Relaxed surfaces of Nb3CrMn2AlSi2 (Amm2)

Miller indices refer to the conventional cell with roughly a = 3.5 Å, b = 11.4 Å, c = 6.6 Å. A slab's termination, or an adsorbate's site, needn't be the most stable one. Unless it was free, the lattice is the bulk crystal's, which may come from another functional.

A (131) slab (5 Al, 5 Cr, 10 Mn, 15 Nb and 10 Si atoms, net moment 36.2 μB), relaxed in r2SCAN with the first 15 atoms held:
45
Lattice="7.518 0 0 1.0987 7.3996 0 0 0 25.7624" pbc="T T F"
Nb 1.548 1.862 10.866
Nb 6.539 6.152 10.863
Si 3.987 6.967 11.047
Si 1.129 4.499 11.059
Mn 6.507 1.194 12.284
Al 4.901 3.067 12.265
Nb 1.908 6.479 12.661
Mn 2.562 3.557 12.874
Cr 4.757 5.46 12.859
Nb 3.692 0.789 13.301
Nb 7.317 3.899 13.303
Si 1.139 1.604 13.485
Si 6.898 6.535 13.497
Mn 4.758 3.231 14.722
Al 3.152 5.103 14.703
Al 1.888 6.569 7.038
Mn 3.463 4.675 7.53
Mn 7.076 7.023 7.943
Cr 0.586 1.524 7.989
Nb 5.386 2.467 8.097
Si 2.817 2.457 8.482
Nb 0.811 4.227 8.517
Si 5.76 5.014 8.462
Nb 4.3 7.235 8.514
Mn 1.911 6.47 9.68
Al 6.701 0.932 9.902
Cr 6.504 3.393 10.302
Nb 3.682 4.44 10.265
Mn 4.319 1.526 10.368
Nb 6.617 1.073 15.139
Cr 1.829 0.126 15.434
Mn 8.336 5.636 15.381
Nb 1.949 2.835 15.677
Nb 5.564 5.935 15.695
Si 4.061 1.165 15.844
Si 6.908 3.63 15.826
Mn 3.054 5.209 17.221
Nb 4.823 3.161 17.408
Al 1.41 7.032 17.435
Cr 7.661 2.123 17.671
Mn 5.447 0.267 17.769
Nb 2.805 0.604 17.956
Nb 7.629 4.728 17.978
Si 2.319 3.158 18.354
Si 5.191 5.657 18.375

A (102) slab (5 Al, 5 Cr, 10 Mn, 15 Nb and 10 Si atoms, net moment 37 μB), relaxed in r2SCAN with the first 15 atoms held:
45
Lattice="7.518 0 0 1.173 7.4259 0 0 0 25.6967" pbc="T T F"
Al 4.888 3.077 11.02
Cr 3.284 4.955 10.988
Si 1.132 1.622 12.248
Si 6.912 6.561 12.248
Nb 0.724 4.246 12.449
Nb 4.384 7.374 12.449
Mn 3.283 2.733 12.86
Mn 5.479 4.609 12.86
Nb 6.098 1.662 13.083
Al 3.14 5.124 13.449
Cr 1.535 7.002 13.417
Si 3.99 1.181 14.677
Si 6.902 3.669 14.677
Nb 1.462 1.994 14.878
Nb 6.493 6.293 14.878
Si 2.853 2.486 7.389
Si 5.79 4.995 7.389
Nb 4.145 0.122 7.792
Nb 7.923 3.351 7.792
Mn 1.506 0.443 7.944
Mn 8.018 6.008 7.944
Nb 3.27 4.972 8.344
Al 6.63 1.04 8.383
Cr 5.024 2.919 8.506
Si 1.143 4.52 9.896
Si 4.048 7.002 9.896
Nb 2.47 2.194 10.067
Nb 6.139 5.329 10.067
Mn 5.075 0.683 10.372
Mn 7.224 2.52 10.372
Nb 1.48 7.066 10.631
Mn 1.53 4.814 15.375
Mn 3.697 6.666 15.375
Nb 4.332 3.729 15.472
Al 1.301 7.276 15.801
Cr 6.029 1.743 16.076
Nb 3.677 0.935 17.214
Nb 7.194 3.94 17.214
Si 2.205 3.168 17.258
Si 5.218 5.742 17.258
Nb 2.62 5.732 17.637
Mn 0.916 1.12 17.763
Mn 7.442 6.696 17.763
Cr 4.524 3.504 18.135
Al 6.127 1.628 18.688

A (011) slab (2 Al, 2 Cr, 4 Mn, 6 Nb and 4 Si atoms, net moment 14.6 μB), relaxed in r2SCAN with the first 7 atoms held:
18
Lattice="3.6259 0 0 0 6.5858 0 0 0 24.7154" pbc="T T F"
Cr 0 2.494 10.163
Nb 1.813 0.57 11.647
Al 1.813 3.328 11.62
Mn 0 5 11.634
Mn 0 2.494 13.069
Si 0 0.038 13.524
Nb 1.813 4.709 14.032
Mn 0 5.952 7.324
Si 0 3.37 7.811
Nb 1.813 1.503 8.476
Nb 1.813 4.756 9.231
Si 0 0.048 9.769
Nb 1.813 1.409 14.964
Si 0 3.361 15.331
Cr 0 5.781 16.021
Nb 1.813 3.841 17.107
Mn 0 1.835 17.216
Al 1.813 0.115 17.613

A (140) slab (10 Al, 10 Cr, 20 Mn, 30 Nb and 20 Si atoms, net moment 70.9 μB), relaxed in r2SCAN with the first 28 atoms held:
90
Lattice="6.5433 0 0 0 18.4671 0 0 0 26.0025" pbc="T T F"
Nb 1.91 0.624 11.111
Si 0.004 7.571 11.138
Nb 5.182 9.858 11.111
Si 3.276 16.805 11.138
Cr 1.579 3.538 11.879
Cr 4.851 12.772 11.879
Nb 1.91 6.452 12.647
Si 3.276 8.739 12.62
Nb 5.182 15.686 12.647
Si 0.004 17.972 12.62
Al 3.257 2.114 13.001
Nb 6.036 2.114 13.001
Mn 4.1 4.432 13.013
Mn 0.829 9.03 12.989
Nb 2.765 11.348 13.001
Al 6.529 11.348 13.001
Mn 0.829 13.666 13.013
Mn 4.1 18.264 12.989
Si 0.004 4.723 13.383
Nb 5.182 7.01 13.355
Si 3.276 13.957 13.383
Nb 1.91 16.244 13.355
Cr 1.579 0.69 14.124
Cr 4.851 9.924 14.124
Nb 1.91 3.604 14.892
Si 3.276 5.891 14.864
Nb 5.182 12.838 14.892
Si 0.004 15.125 14.864
Cr 4.794 0.213 7.392
Si 6.511 5.151 8.099
Si 3.314 14.37 8.101
Al 6.514 16.97 8.129
Al 2.948 7.855 8.157
Nb 5.151 2.924 8.409
Mn 4.076 5.543 8.428
Nb 1.927 12.182 8.405
Mn 0.71 0.9 8.519
Mn 0.886 14.635 8.494
Mn 4.075 10.072 8.577
Nb 5.946 7.773 8.673
Nb 2.743 17.023 8.654
Si 3.129 1.245 8.803
Si 6.528 10.406 8.77
Nb 1.781 3.49 9.017
Nb 5.107 12.658 9.019
Cr 4.846 15.646 9.526
Cr 1.531 6.362 9.559
Nb 5.165 0.03 10.354
Nb 1.881 9.262 10.387
Si 6.529 2.328 10.458
Si 3.27 11.547 10.451
Mn 4.045 7.393 10.568
Mn 0.795 16.598 10.595
Mn 4.065 2.636 10.726
Al 3.258 5.006 10.744
Mn 0.804 11.881 10.706
Nb 6.025 4.967 10.802
Nb 2.778 14.186 10.8
Al 6.51 14.238 10.762
Nb 2.753 8.496 15.201
Al 3.238 17.691 15.24
Nb 6.049 17.743 15.203
Mn 4.076 1.582 15.296
Al 6.529 8.456 15.258
Mn 0.793 10.827 15.277
Mn 0.773 6.069 15.434
Mn 4.067 15.331 15.407
Si 3.257 11.134 15.544
Si 6.542 1.915 15.552
Nb 5.152 4.2 15.616
Nb 1.893 13.432 15.649
Cr 4.803 7.1 16.444
Cr 1.575 16.283 16.476
Nb 1.836 0.804 16.984
Nb 5.053 9.972 16.985
Si 3.256 3.056 17.232
Si 6.401 12.217 17.199
Nb 2.674 5.689 17.329
Nb 6.015 14.906 17.349
Mn 0.804 3.39 17.426
Mn 3.981 12.562 17.484
Mn 4.157 17.295 17.508
Nb 5.198 1.281 17.597
Mn 0.805 7.919 17.575
Nb 1.879 10.538 17.594
Al 6.22 5.608 17.845
Si 3.239 8.311 17.903
Al 3.242 14.959 17.874
Si 0.043 17.559 17.901
Cr 1.523 13.25 18.611

A (122) slab (5 Al, 5 Cr, 10 Mn, 15 Nb and 10 Si atoms, net moment 35.8 μB), relaxed in r2SCAN with the first 16 atoms held:
45
Lattice="6.5858 0 0 -3.3353 9.2107 0 0 0 25.2074" pbc="T T F"
Mn -1.67 6.357 11.111
Nb 1.373 0.052 11.881
Si -0.034 2.339 11.861
Cr 2.41 2.595 12.188
Nb 0.485 4.937 12.238
Al 3.243 4.921 12.217
Mn 2.409 7.242 12.24
Nb 4.663 0.608 12.591
Si -0.046 7.522 12.599
Mn 4.915 3.502 13.346
Nb -1.962 6.408 14.116
Si 3.216 8.695 14.097
Cr -0.926 8.951 14.424
Nb 0.485 2.083 14.474
Al 3.243 2.066 14.453
Mn 2.409 4.387 14.476
Al 0.265 1.416 7.416
Si -0.063 7.927 7.362
Nb 1.355 5.745 7.672
Cr 2.395 8.273 7.687
Nb 3.895 1.353 7.931
Mn -0.809 3.653 7.856
Si 3.32 3.969 8.036
Nb -1.878 6.239 8.281
Mn -1.604 9.166 8.807
Nb 1.403 2.873 9.644
Si -0.037 5.151 9.71
Mn 5.797 0.993 9.825
Cr 2.43 5.446 9.914
Nb 0.497 7.768 10.046
Al 3.251 7.815 9.982
Si 3.304 1.135 10.396
Nb 4.638 3.45 10.404
Si -0.059 4.696 14.755
Nb 1.333 7.003 14.85
Mn 4.929 0.665 15.695
Nb 4.703 3.557 16.21
Si 3.33 5.801 16.424
Nb -2.85 8.469 16.557
Mn 2.355 1.648 16.736
Cr -0.811 6.102 16.659
Nb 1.277 4.17 16.843
Al -0.115 8.518 16.934
Si -0.069 1.886 17.137
Mn 1.621 6.883 17.759

A (120) slab (8 Al, 8 Cr, 16 Mn, 24 Nb and 16 Si atoms, net moment 58.3 μB), relaxed in r2SCAN with the first 26 atoms held:
72
Lattice="7.518 0 0 1.8231 11.7824 0 0 0 27.0272" pbc="T T F"
Si 5.803 2.8 11.477
Si 2.955 8.691 11.477
Nb 3.25 2.134 11.983
Al 2.041 4.637 11.983
Nb 7.921 8.025 11.983
Al 6.712 10.528 11.983
Si 1.143 0.548 12.488
Si 5.813 6.439 12.488
Mn 7.954 2.924 12.74
Mn 5.106 8.815 12.74
Nb 6.132 0.842 13.272
Nb 3.285 6.734 13.272
Cr 7.954 5.725 13.514
Cr 5.107 11.616 13.514
Nb 5.394 4.119 13.755
Nb 2.547 10.01 13.755
Mn 2.631 3.985 14.287
Mn 7.302 9.877 14.287
Si 4.054 1.955 14.539
Si 8.725 7.846 14.539
Nb 1.502 1.289 15.044
Al 7.81 3.791 15.044
Nb 6.172 7.18 15.044
Al 4.963 9.683 15.044
Si 4.065 5.594 15.55
Si 8.735 11.485 15.55
Cr 6.466 1.537 7.501
Nb 1.147 5.795 7.938
Nb 5.95 11.657 7.993
Mn 6.097 5.629 8.342
Mn 3.315 11.498 8.271
Si 7.515 3.614 8.407
Si 4.652 9.416 8.402
Al 3.674 5.749 8.648
Al 8.466 11.12 8.681
Nb 4.946 3.131 9.073
Nb 2.208 8.725 9.06
Si 2.831 1.51 9.4
Si 7.483 7.379 9.433
Mn 2.159 3.849 9.598
Mn 6.75 9.656 9.658
Nb 0.297 1.654 10.195
Cr 5.039 0.651 10.301
Nb 4.994 7.575 10.28
Cr 2.119 6.555 10.469
Nb 7.147 4.976 10.749
Nb 4.291 10.876 10.753
Mn 4.362 4.886 11.072
Mn 9.048 10.735 11.121
Mn 6.203 2.089 15.927
Mn 3.318 8.02 15.957
Nb 4.377 0.009 16.279
Nb 1.517 5.893 16.27
Cr 3.417 10.821 16.558
Cr 6.222 4.853 16.729
Nb 8.317 9.185 16.74
Nb 3.735 3.313 16.839
Mn 0.961 3.205 17.355
Mn 5.504 9.124 17.442
Si 2.306 1.222 17.627
Si 6.884 7.135 17.604
Nb 7.362 0.324 17.956
Nb 4.31 6.478 17.962
Al 6.292 2.805 18.384
Al 3.047 9.099 18.37
Si 2.342 4.779 18.634
Si 7.146 10.584 18.619
Mn 4.552 1.162 18.727
Mn 1.609 7.129 18.685
Nb 7.336 5.149 19.045
Nb 4.687 11.041 19.074
Cr 4.625 4.286 19.529
